Relaxed structures: amorphous B43Al32Si25 oxide

A learned potential made each cell by melting and quenching, and DFT then relaxed it at 0 K.

A cell of the glass, with its volume free (Al12B16O60Si9), relaxed in r2SCAN+rVV10:
97
Lattice="11.3705 0 0 0 11.3705 0 0 0 11.3705" pbc="T T T"
O 1.253 4.843 0.003
B 4.059 0.209 0.14
O 5.533 2.986 0.147
O 8.036 6.469 0.067
B 10.213 0.803 0.219
O 0.165 0.973 0.246
O 3.335 3.892 0.162
B 2.509 4.944 0.368
B 6.828 3.301 0.451
O 4.907 8.675 0.461
O 7.427 9.559 0.502
Al 4.682 6.977 0.633
O 5.313 11.278 0.619
O 9.768 9.056 0.701
O 3.14 0.9 0.824
B 4.475 3.561 0.813
O 10.186 4.914 0.81
O 2.981 6.21 0.933
Si 5.88 9.816 1.041
O 9.332 0.623 1.21
B 1.965 9.376 1.159
Al 8.617 5.357 1.252
B 8.575 9.246 1.27
Al 1.5 0.862 1.35
O 7.086 4.304 1.453
O 2.437 8.314 1.842
B 2.209 6.953 1.908
O 1.266 10.392 1.888
O 5.531 6.414 2.04
O 4.631 3.927 2.124
Si 5.86 4.924 2.467
O 8.454 9.133 2.643
O 5.937 9.826 2.667
O 1.308 1.704 2.84
O 8.419 6.025 2.807
O 1.478 6.383 2.823
Al 9.306 0.674 2.942
B 0.347 10.076 2.993
O 10.965 11.184 3.412
O 0.286 8.89 3.5
Si 7.316 9.928 3.517
O 10.067 2.078 3.624
O 7.896 0.04 3.694
Si 0.154 1.447 3.915
B 9.115 6.222 3.913
O 6.297 4.656 3.974
Al 0.54 7.256 4.049
O 10.381 6.457 4.145
O 7.048 9.184 4.926
O 8.297 6.149 5.139
Si 6.732 5.464 5.274
O 0.595 1.423 5.429
O 5.85 6.812 5.422
O 1.183 7.187 5.655
Si 6.306 8.249 5.992
O 6.8 4.522 6.519
Al 9.04 6.845 6.643
B 0.292 6.965 6.635
O 10.485 7.713 6.742
O 5.12 8.902 6.794
Al 0.22 1.728 7.087
O 7.617 7.921 7.078
O 11.107 3.342 7.411
O 0.423 5.887 7.508
O 3.903 11.348 7.516
O 9.205 5.354 7.613
B 2.88 0.699 7.687
O 10.577 0.482 7.778
O 1.859 1.403 7.836
Al 7.706 4.314 7.969
Si 10.765 4.755 8.036
Al 4.536 9.803 8.141
O 8.415 2.863 8.43
Al 7.58 8.714 8.674
O 8.426 10.426 8.699
O 6.23 9.941 8.858
Si 10.02 11.062 9.013
O 3.299 9.049 9.122
B 7.131 10.993 9.055
O 6.654 5.021 9.163
O 6.903 0.806 9.511
O 10.705 4.725 9.643
O 6.737 7.344 9.634
O 10.851 9.848 9.596
O 8.885 7.966 9.7
Al 8.191 1.953 9.819
B 6.038 6.018 9.764
O 9.6 0.807 10.223
B 3.043 9.805 10.201
O 3.739 11.004 10.273
B 7.942 7.189 10.368
O 5.009 6.02 10.601
Al 10.411 8.484 10.577
O 11.29 7.038 10.843
Si 11.157 5.439 11.023
O 2.111 9.54 11.203
O 7.925 2.845 11.261

A cell of the glass, with its volume free (Al12B16O62Si10), relaxed in r2SCAN+rVV10:
100
Lattice="10.9402 0 0 0 10.9402 0 0 0 10.9402" pbc="T T T"
O 10.931 10.009 0.033
Si 6.512 5.858 0.124
O 6.415 7.437 0.124
O 2.21 9.907 0.148
O 1.275 4.69 0.202
Al 8.55 3.76 0.631
O 8.129 5.484 0.56
Al 9.289 9.533 0.685
O 4.076 0.717 0.9
O 9.673 7.91 1.044
B 1.778 5.265 1.31
O 5.753 5.118 1.414
Al 0.884 10.128 1.648
O 9.9 3.607 1.677
O 1.373 6.521 1.671
Al 8.87 6.628 1.782
O 7.226 3.254 1.901
B 5.97 3.934 1.99
O 2.723 4.633 2.102
O 10.076 10.619 2.144
O 7.877 9.634 2.423
Al 3.763 0.82 2.535
O 1.304 8.732 2.549
O 1.91 0.383 2.557
O 7.513 7.26 2.649
O 4.999 3.298 2.707
B 1.268 7.43 2.679
O 8.054 1.255 2.92
B 8.019 2.589 2.971
B 9.799 4.114 2.96
O 9.685 5.623 3.045
B 7.279 8.508 3.025
Si 3.528 3.817 3.195
Si 8.812 10.783 3.162
B 1.643 1.48 3.331
O 2.817 2.296 3.264
O 4.946 0.352 3.656
O 8.744 3.418 3.75
O 0.142 4.012 3.855
O 1.046 6.917 4.015
O 0.567 1.717 4.056
O 6.513 8.743 4.134
Al 10.767 5.664 4.52
B 0.378 2.927 4.732
O 3.636 4.439 4.653
O 9.128 10.46 4.687
O 5.582 6.231 4.752
B 4.702 0.359 4.993
Si 6.467 7.515 5.195
O 3.383 0.422 5.376
O 7.994 6.93 5.437
Si 4.33 5.604 5.595
O 3.294 6.852 5.571
Si 1.727 7.076 5.629
O 7.487 1.865 5.797
O 5.708 0.262 5.91
O 9.61 5.287 5.869
B 8.295 5.706 5.933
O 0.465 3.076 6.023
O 0.944 5.706 6.027
B 6.977 0.658 6.111
B 9.089 10.301 6.068
O 1.338 8.423 6.284
B 2.754 0.847 6.547
O 7.429 4.814 6.476
O 5.987 8.247 6.55
O 7.888 10.661 6.713
O 10.042 9.805 6.818
O 1.597 0.304 6.906
Al 7.903 3.148 6.854
Al 10.865 4.431 7.031
O 4.71 5.106 7.047
O 3.374 1.889 7.226
Al 0.794 9.758 7.243
O 9.449 3.237 7.744
B 6.599 7.975 7.757
O 6.636 3.236 8.059
Al 6.155 5.081 8.054
O 6.863 6.73 8.142
O 0.586 4.819 8.574
O 6.926 9.059 8.581
O 6.623 0.938 8.709
Al 7.894 10.69 8.736
O 9.353 0.75 8.814
Si 3.458 2.038 8.839
B 6.096 2.161 8.758
O 1.115 9.386 8.919
Si 9.576 2.289 9.156
O 3.141 0.55 9.394
O 4.916 2.442 9.376
O 2.529 3.197 9.429
Si 1.111 3.869 9.747
O 6.042 5.024 9.817
O 0.063 2.619 9.864
O 8.442 2.84 10.172
B 1.088 9.737 10.168
Al 6.452 8.98 10.315
O 4.855 9.617 10.415
O 7.956 9.986 10.551
Si 3.679 10.646 10.655

A cell of the glass, with its volume free (Al12B16O60Si9), relaxed in r2SCAN+rVV10:
97
Lattice="10.7624 0 0 0 10.7624 0 0 0 10.7624" pbc="T T T"
O 4.657 0.681 0.017
O 3.943 3.272 0.041
B 5.256 8.425 0.055
Al 3.125 1.764 0.197
O 6.419 7.838 0.153
O 0.894 3.762 0.329
O 6.778 5.3 0.669
O 2.796 7.128 0.715
O 4.863 9.329 1.032
B 5.048 10.638 1.155
O 9.872 1.765 1.336
Si 8.629 2.92 1.349
Al 10 10.718 1.351
Al 6.716 6.757 1.538
O 2.099 1.533 1.584
Al 0.696 2.664 1.606
O 7.254 2.188 1.753
Si 3.228 6.816 2.193
O 8.638 10.037 2.18
O 5.428 0.447 2.285
O 4.994 6.822 2.382
O 9.026 4.013 2.461
O 7.935 7.481 2.564
O 0.537 10.493 2.601
Si 6.193 1.758 2.903
O 2.489 5.617 2.88
O 3.351 8.15 3.185
Si 8.63 8.777 3.177
O 5.076 2.856 3.256
Al 1.745 0.96 3.368
O 0.671 2.458 3.384
B 4.668 7.819 3.404
B 0.346 9.71 3.742
B 8.591 4.046 3.78
O 10.228 8.671 3.763
O 3.142 1.394 4.234
O 7.517 4.784 4.179
O 6.928 1.288 4.273
O 5.486 8.108 4.362
Si 4.068 2.682 4.578
Al 2.236 5.309 4.614
O 9.226 3.273 4.691
O 8.001 9.024 4.716
O 1.133 10.288 4.723
Si 0.087 3.183 4.796
O 0.661 4.645 4.87
O 3.34 4.022 4.959
B 7.721 5.552 5.31
O 8.848 6.3 5.401
O 2.332 6.788 5.493
Al 6.363 8.941 5.52
Si 6.225 1.168 5.766
O 5.038 2.243 5.822
O 0.401 2.109 5.917
Al 8.804 7.913 5.936
O 5.741 10.423 6.007
O 6.77 5.574 6.317
B 2.973 7.559 6.38
Al 1.594 10.156 6.439
O 7.122 7.883 6.768
O 10.015 8.728 6.821
O 2.515 8.8 6.77
O 7.296 1.472 6.944
O 4.144 7.117 6.992
O 2.353 0.896 7.184
B 6.655 6.612 7.193
B 9.823 9.882 7.493
O 0.166 10.725 7.515
Al 0.7 1.722 7.552
O 8.623 10.225 8.031
Si 7.713 0.76 8.319
O 4.406 0.75 8.389
B 3.048 0.961 8.372
O 6.206 6.457 8.476
O 0.258 3.011 8.577
Al 4.276 6.728 8.64
O 7.062 3.757 9.009
O 2.538 4.182 9.089
O 8.524 1.838 9.186
O 0.391 5.608 9.2
O 2.367 7.04 9.194
O 6.501 0.249 9.318
B 0.975 6.823 9.327
B 5.205 0.558 9.45
O 2.342 1.296 9.471
Si 0.957 4.103 9.507
B 8.086 3.094 9.56
O 4.535 5.23 9.624
O 0.207 7.898 9.704
Al 6.356 5.155 9.784
O 4.283 8.124 9.848
B 3.645 4.197 9.883
B 2.821 7.954 10.307
B 0.714 9.069 10.275
O 2.086 9.16 10.42
O 8.727 3.595 10.676
O 10.624 10.034 10.68

A cell of the glass, with its volume free (Al12B16O60Si9), relaxed in r2SCAN+rVV10:
97
Lattice="10.5375 0 0 0 10.5375 0 0 0 10.5375" pbc="T T T"
O 7.662 9.527 0.022
B 9.283 1.989 0.224
B 3.093 10.512 0.245
O 9.497 3.362 0.323
Al 6.258 8.18 0.34
O 3.929 1.031 0.524
O 1.853 0.001 0.734
O 5.282 2.958 0.688
B 8.982 4.442 0.9
O 7.549 4.579 1.081
B 4.341 5.836 1.051
O 5.554 6.45 1.069
O 10.056 8.986 1.235
O 9.82 1.235 1.354
O 9.7 5.485 1.387
O 7.691 7.57 1.42
Si 8.485 9.02 1.368
Si 6.505 3.371 1.615
O 5.344 9.01 1.57
Al 0.455 10.393 1.659
O 7.293 2.163 2.209
Al 6.925 6.16 2.208
O 3.81 5.397 2.27
B 9.618 5.833 2.719
O 8.097 9.866 2.737
Al 8.871 1.829 2.761
O 5.906 4.437 2.825
B 5.137 8.788 2.86
B 4.537 4.569 3.046
O 9.728 3.282 3.13
O 1.567 3.637 3.121
O 8.286 5.784 3.344
O 0.626 10.525 3.391
O 0.086 6.208 3.457
O 5.742 7.615 3.524
O 4.319 9.542 3.63
B 0.398 3.202 3.748
B 2.424 4.35 3.844
O 3.841 3.855 3.984
B 8.461 10.097 4.055
B 3.872 0.116 4.303
O 8.785 0.924 4.29
O 4.479 1.311 4.355
O 2.191 5.447 4.579
Si 1.231 9.934 4.762
O 1.153 8.37 4.876
O 0.51 2.669 4.98
Al 0.752 6.702 5.03
O 8.528 9.223 5.038
O 2.707 10.518 5.037
Al 8.37 5.617 5.143
Si 5.635 7.321 5.18
Al 4.21 2.558 5.538
O 4.654 6.106 5.472
Al 9.85 1.588 5.597
O 7.16 6.871 5.568
O 8.133 4.069 5.758
O 9.628 6.675 5.822
O 0.326 0.143 6.031
O 5.419 8.703 5.982
Al 3.183 5.427 6.121
Al 8.492 7.996 6.227
O 2.988 3.58 6.387
O 1.677 6.417 6.623
O 5.421 2.28 6.739
O 8.981 2.186 6.916
B 8.247 3.312 6.908
B 4.635 9.149 7.027
O 4.586 10.455 7.38
Si 0.637 0.229 7.74
O 3.85 8.23 7.664
O 7.101 0.298 7.785
Si 5.71 1.063 7.772
O 8.047 8.272 7.879
O 1.161 1.725 7.958
Al 2.047 3.194 7.982
O 3.463 5.608 7.974
O 1.82 9.724 7.954
O 7.579 3.664 8.057
O 7.595 6.001 8.215
Si 1.812 6.057 8.203
B 6.957 4.805 8.412
O 9.876 10.207 8.434
O 1.117 4.651 8.481
B 7.247 7.326 8.478
Si 2.737 8.704 8.757
O 5.73 4.735 9.003
Al 8.253 10.454 9.016
O 3.413 3.263 9.099
O 1.844 7.368 9.14
Si 4.158 4.672 9.166
O 5.48 1.55 9.311
O 6.198 7.654 9.254
O 8.556 1.439 9.851
O 3.493 9.423 9.996
B 4.856 1.811 10.462
O 3.679 5.52 10.474

A cell of the glass, with its volume free (Al12B16O62Si10), relaxed in r2SCAN+rVV10:
100
Lattice="11.2292 0 0 0 11.2292 0 0 0 11.2292" pbc="T T T"
O 3.725 2.137 0.291
O 10.312 2.879 0.461
B 2.702 3.041 0.534
B 3.919 0.764 0.594
O 3.013 6.475 0.722
O 1.128 8.701 0.88
Si 0.258 3.846 1.025
B 8.741 7.825 0.982
O 1.59 2.877 1.247
O 3.325 0.232 1.634
O 7.863 6.974 1.561
O 9.758 8.429 1.601
Al 2.265 7.575 1.814
O 10.509 11.074 2.042
Al 11.102 9.343 2.164
O 3.528 8.786 2.274
O 11.048 4.462 2.418
O 1.079 6.784 2.724
B 10.161 0.757 2.83
B 4.562 8.038 2.833
O 5.829 8.369 2.862
Al 3.019 10.386 2.944
Al 7.171 7.291 3.097
O 1.35 9.886 3.239
O 4.057 6.852 3.362
Si 0.333 5.593 3.49
O 9.784 1.673 3.62
O 6.302 3.486 3.825
O 10.748 8.837 3.924
O 6.387 5.833 4.054
O 10.187 6.209 4.109
O 8.221 7.964 4.25
B 6.16 2.243 4.469
B 6.842 4.507 4.515
B 0.792 9.387 4.521
O 3.705 10.747 4.457
O 1.233 4.896 4.597
Si 9.747 7.699 4.559
O 4.887 1.826 4.655
Si 4.84 6.249 4.656
O 7.231 1.563 4.895
O 1.588 8.314 5.106
Al 8.886 1.353 5.166
O 4.089 5.014 5.263
O 9.406 10.963 5.419
Si 4.136 0.651 5.498
O 0.5 10.35 5.527
O 7.619 4.416 5.594
O 5.082 7.46 5.694
Al 2.428 4.967 5.816
B 10.525 10.617 6.056
O 9.944 7.817 6.162
O 2.887 1.305 6.269
B 1.59 7.82 6.331
O 5.157 0.087 6.634
O 9.363 2.229 6.683
O 2.188 6.601 6.665
Al 8.318 3.707 7.019
O 2.339 3.802 7.044
Al 8.815 7.071 7.221
Si 5.622 7.678 7.21
O 7.155 7.3 7.303
Si 2.296 2.255 7.464
O 10.467 10.686 7.503
O 9.083 5.296 7.573
O 1.063 8.332 7.566
O 0.795 1.769 7.741
O 5.362 9.192 7.672
B 5.461 10.542 7.688
Al 10.424 1.282 7.925
O 4.721 6.754 8.189
O 7.258 3.096 8.252
O 0.299 5.615 8.327
Al 1.567 6.749 8.399
Al 10.902 9.188 8.359
O 9.543 7.983 8.637
O 3.215 2.1 8.801
Si 10.135 5.167 8.868
B 4.274 5.677 8.861
O 5.915 11.141 8.86
O 10.023 3.618 9.22
O 4.92 4.568 9.184
O 2.885 5.84 9.265
B 7.036 2.651 9.475
O 9.839 1.151 9.56
O 5.743 2.082 9.845
Al 4.171 3.111 9.796
B 5.452 0.667 9.856
B 9.19 7.421 9.898
O 9.479 6.085 10.048
O 0.249 9.377 9.985
O 1.316 7.271 10.175
Si 9.53 2.516 10.318
O 7.915 2.644 10.529
Si 2.196 5.696 10.835
O 8.605 8.145 10.831
B 0.877 8.477 10.752
O 4.747 0.15 10.906
O 3.008 4.114 10.949
O 0.73 5.002 11.194

A cell of the glass, with its volume free (Al12B16O60Si9), relaxed in r2SCAN+rVV10:
97
Lattice="10.7094 0 0 0 10.7094 0 0 0 10.7094" pbc="T T T"
O 4.173 2.282 0.193
O 8.715 8.056 0.42
O 0.408 9.045 0.445
Si 2.779 1.538 0.475
Al 10.683 4.922 0.538
B 6.545 5.586 0.536
O 2.962 10.587 0.457
Al 4.205 6.541 0.569
O 9.014 0.018 0.656
Al 1.542 7.653 0.733
O 3.322 8.221 0.736
O 10.483 3.233 0.89
O 7.788 5.234 0.853
O 1.493 5.777 0.906
Al 7.802 1.217 0.973
O 5.966 6.815 1.04
Si 9.577 9.284 1.077
B 3.542 9.565 1.121
O 6.347 0.69 1.691
O 2.217 2.046 1.893
O 9.852 5.625 1.897
B 8.565 5.868 1.857
B 9.933 2.765 1.993
O 3.573 5.685 2.015
O 8.639 2.265 2.176
O 4.299 9.753 2.221
B 2.05 5.882 2.267
O 6.763 8.972 2.47
O 1.701 7.292 2.55
Si 6.562 7.406 2.579
O 9.727 9.006 2.639
Si 5.768 10.256 2.619
O 7.927 6.615 2.803
Al 1.614 2.983 3.174
O 10.558 2.643 3.254
O 1.643 4.89 3.276
O 5.662 3.954 3.448
Al 4.675 5.355 3.376
O 5.44 6.89 3.562
B 10.222 9.874 3.626
Al 9.01 1.757 3.966
O 0.784 9.695 4.039
O 9.375 0.126 4.058
Al 1.372 8.073 4.125
O 5.668 10.634 4.18
O 7.137 1.807 4.286
Si 6.271 3.191 4.721
O 2.471 3.257 4.665
B 2.343 4.631 4.675
O 3.538 5.491 4.724
B 6.531 0.619 4.946
O 0.159 7.121 4.921
O 2.856 7.811 4.976
O 7.501 4.099 5.325
B 3.684 6.855 5.29
B 8.798 3.885 5.607
O 9.312 2.528 5.663
O 9.674 4.869 5.653
O 5.231 2.696 5.795
O 1.559 5.095 5.977
Si 0.072 5.98 5.97
O 6.868 0.369 6.172
O 4.733 6.919 6.161
O 9.367 0.161 7.058
Si 9.635 1.711 7.168
Al 4.261 2.682 7.228
O 7.309 8.517 7.243
O 3.395 4.199 7.297
B 2.163 4.651 7.274
Al 7.785 10.159 7.328
B 4.501 7.297 7.439
O 10.548 6.39 7.507
O 3.072 1.505 7.665
O 0.423 2.058 7.653
O 3.178 7.505 7.81
O 8.454 2.485 8.046
B 6.837 7.726 8.206
O 5.5 7.4 8.343
Si 1.673 1.233 8.415
O 1.372 4.816 8.368
O 5.685 2.666 8.499
O 1.252 10.393 8.508
B 0.214 5.57 8.553
O 7.147 0.269 8.774
Si 7.145 1.852 8.785
B 2.761 7.12 9.045
O 9.551 8.663 8.979
O 7.602 7.251 9.259
Al 0.497 9.09 9.273
O 1.568 7.654 9.546
O 10.235 5.502 9.689
B 8.671 7.966 9.738
O 3.471 6.252 9.779
O 1.761 1.818 9.948
Al 5.48 3.114 10.274
O 7.144 2.32 10.404
O 5.581 4.817 10.693
